Relaxed surfaces of BaCr2As2 (I4/mmm)

Miller indices refer to the conventional cell with roughly a = 3.9 Å, c = 13.6 Å. A slab's termination, or an adsorbate's site, needn't be the most stable one. Unless it was free, the lattice is the bulk crystal's, which may come from another functional.

A (001) slab (8 As, 4 Ba and 8 Cr atoms), relaxed in PBEsol:
20
Lattice="5.44 0 0 0 5.44 0 0 0 29.4243" pbc="T T F"
Ba 0 0 8.261
As 2.72 0 9.772
As 0 2.72 9.772
Cr 1.377 1.377 11.303
Cr 4.063 1.377 11.303
Cr 1.377 4.063 11.303
Cr 4.063 4.063 11.303
As 0 0 12.788
As 2.72 2.72 12.828
Ba 2.72 0 14.712
Ba 0 2.72 14.712
As 0 0 16.596
As 2.72 2.72 16.637
Cr 1.343 1.343 18.122
Cr 4.097 1.343 18.122
Cr 1.343 4.097 18.122
Cr 4.097 4.097 18.122
As 2.72 0 19.653
As 0 2.72 19.653
Ba 2.72 2.72 21.163

A (001) slab (4 As, 2 Ba and 4 Cr atoms), relaxed in PBEsol with the first 4 atoms held:
10
Lattice="3.8467 0 0 0 3.8467 0 0 0 27.5211" pbc="T T F"
Ba 0 0 12.809
As 1.923 1.923 14.712
Cr 1.923 0 16.215
Cr 0 1.923 16.215
As 0 0 7.969
Cr 1.923 0 9.41
Cr 0 1.923 9.411
As 1.923 1.923 10.898
As 0 0 17.733
Ba 1.923 1.923 19.305

A (103) slab (8 As, 4 Ba and 8 Cr atoms), relaxed in PBEsol:
20
Lattice="3.8467 0 0 -1.9233 8.9274 0 0 0 26.0734" pbc="T T F"
Cr 1.923 2.482 8.134
As 1.923 0.087 8.422
Ba 1.923 6.505 8.7
As 0 3.751 8.784
Cr 0 1.293 9.434
Cr 1.923 0.065 10.893
As 0 6.602 11.33
Ba 1.923 3.905 11.521
As 0 1.222 11.862
Cr 1.923 7.755 12.31
Cr 0 6.596 13.764
As 0 4.201 14.211
Ba 1.923 1.518 14.553
As 1.923 7.749 14.743
Cr 1.923 5.358 15.181
Cr 0 4.13 16.64
As 0 1.673 17.289
Ba 0 7.846 17.373
As 1.923 5.337 17.651
Cr 1.923 2.941 17.939

A (105) slab (20 As, 10 Ba and 20 Cr atoms), relaxed in PBEsol:
50
Lattice="7.6934 0 0 -1.9233 11.785 0 0 0 26.9176" pbc="T T F"
Ba 0.002 0.357 8.005
As 2.003 2.593 8.411
As 5.693 2.595 8.409
Cr 1.873 4.983 8.684
Cr 5.823 4.988 8.678
Cr 0 3.541 9.649
As 3.848 5.997 9.605
As 0.003 6.107 9.632
Cr 3.849 3.497 9.682
Ba 1.932 8.686 10.257
Ba 5.759 8.622 10.358
As -0.003 11.241 10.406
As 3.849 11.241 10.401
Cr 1.934 1.871 10.749
Cr 5.761 1.87 10.748
Cr -0.002 0.324 11.707
Cr 3.849 0.349 11.681
As 0 2.767 11.958
As 3.848 2.784 11.974
Ba 1.919 5.504 12.311
Ba 5.776 5.486 12.321
Cr 3.85 10.645 12.796
Cr -0.004 10.654 12.802
As 0.009 8.202 12.853
As 3.838 8.193 12.868
As 1.932 11.469 14.049
Cr 1.921 9.016 14.121
Cr 5.773 9.006 14.116
As 5.76 11.458 14.066
Ba 1.917 2.389 14.596
Ba 5.774 2.371 14.607
As 3.846 5.092 14.944
As 0 5.108 14.959
Cr 3.845 7.527 15.236
Cr 0.001 7.551 15.212
Cr 1.932 6.004 16.17
Cr 5.76 6.006 16.167
As 1.921 8.418 16.515
As 5.772 8.42 16.513
Ba 0.013 11.038 16.559
Ba 3.837 10.974 16.661
Cr 3.844 4.377 17.235
As -0.003 1.771 17.285
As 3.846 1.876 17.313
Cr 0 4.335 17.267
Cr 1.871 2.887 18.238
Cr 5.819 2.892 18.234
As 2 5.28 18.509
As 5.69 5.283 18.505
Ba -0.001 7.518 18.913

A (107) slab (14 As, 7 Ba and 14 Cr atoms), relaxed in PBEsol:
35
Lattice="3.8467 0 0 -1.9233 15.0887 0 0 0 28.0337" pbc="T T F"
As 0 3.834 8.063
Cr 0 6.176 8.628
Ba 0 13.39 8.932
Cr 1.923 4.571 9.37
As 0 0.613 9.48
As 1.923 7.068 9.732
Cr 0 2.868 10.249
Ba 0 9.534 10.787
Cr 1.923 1.225 10.901
As 1.923 12.172 11.173
As 1.923 3.572 11.56
Cr 1.923 14.614 11.699
Ba 0 6.145 12.36
Cr 0 12.841 12.56
As 1.923 0.141 13.078
As 1.923 8.713 13.233
Cr 1.923 11.162 13.455
Ba 0 2.719 14.017
Cr 0 9.365 14.578
As 0 11.813 14.8
As 1.923 5.296 14.956
Cr 1.923 7.686 15.473
Ba 1.923 14.382 15.673
Cr 0 5.912 16.334
As 1.923 1.866 16.474
As 0 8.354 16.86
Cr 1.923 4.213 17.132
Ba 1.923 10.993 17.246
Cr 0 2.57 17.785
As 0 13.458 18.302
As 0 4.824 18.554
Cr 1.923 0.866 18.664
Ba 1.923 7.136 19.101
Cr 1.923 14.35 19.406
As 0 1.603 19.972
